Relaxed structures: BaSr2PdO5

In BaSr2PdO5, every Ba atom was replaced by Mg, Ca or Ra. Each began in the structure of BaSr2PdO5, and the atoms and the lattice relaxed within its symmetry.

BaSr2PdO5 (Immm), unstable to distortion according to a learned potential, relaxed in PBEsol (VASP):
{"group": "Immm", "cell": {"a": 3.929, "b": 5.891, "c": 11.659}, "sites": [["Ba", "2a", 0, 0, 0], ["O", "2d", 0, 0.5, 0], ["O", "8l", 0, 0.2371, 0.3727], ["Pd", "2c", 0, 0, 0.5], ["Sr", "4j", 0, 0.5, 0.211]]}

MgSr2PdO5 (Immm), relaxed in PBEsol (VASP):
{"group": "Immm", "cell": {"a": 3.794, "b": 5.683, "c": 11.581}, "sites": [["Mg", "2a", 0, 0, 0], ["O", "2d", 0, 0.5, 0], ["O", "8l", 0, 0.2533, 0.3795], ["Pd", "2c", 0, 0, 0.5], ["Sr", "4j", 0, 0.5, 0.2095]]}

CaSr2PdO5 (Immm), relaxed in PBEsol (VASP):
{"group": "Immm", "cell": {"a": 3.83, "b": 5.718, "c": 11.657}, "sites": [["Ca", "2a", 0, 0, 0], ["O", "2d", 0, 0.5, 0], ["O", "8l", 0, 0.2494, 0.3774], ["Pd", "2c", 0, 0, 0.5], ["Sr", "4j", 0, 0.5, 0.2096]]}

CaSr2PdO5 (Immm), held on the lattice of BaSr2PdO5, relaxed in r2SCAN (VASP):
{"group": "Immm", "cell": {"a": 3.953, "b": 5.949, "c": 11.738}, "sites": [["Ca", "2a", 0, 0, 0], ["O", "2d", 0, 0.5, 0], ["O", "8l", 0, 0.2441, 0.377], ["Pd", "2c", 0, 0, 0.5], ["Sr", "4j", 0, 0.5, 0.2096]]}

CaSr2PdO5 (Immm), held on the lattice of BaSr2PdO5, relaxed in PBEsol (VASP):
{"group": "Immm", "cell": {"a": 3.929, "b": 5.891, "c": 11.659}, "sites": [["Ca", "2a", 0, 0, 0], ["O", "2d", 0, 0.5, 0], ["O", "8l", 0, 0.2448, 0.3767], ["Pd", "2c", 0, 0, 0.5], ["Sr", "4j", 0, 0.5, 0.2102]]}
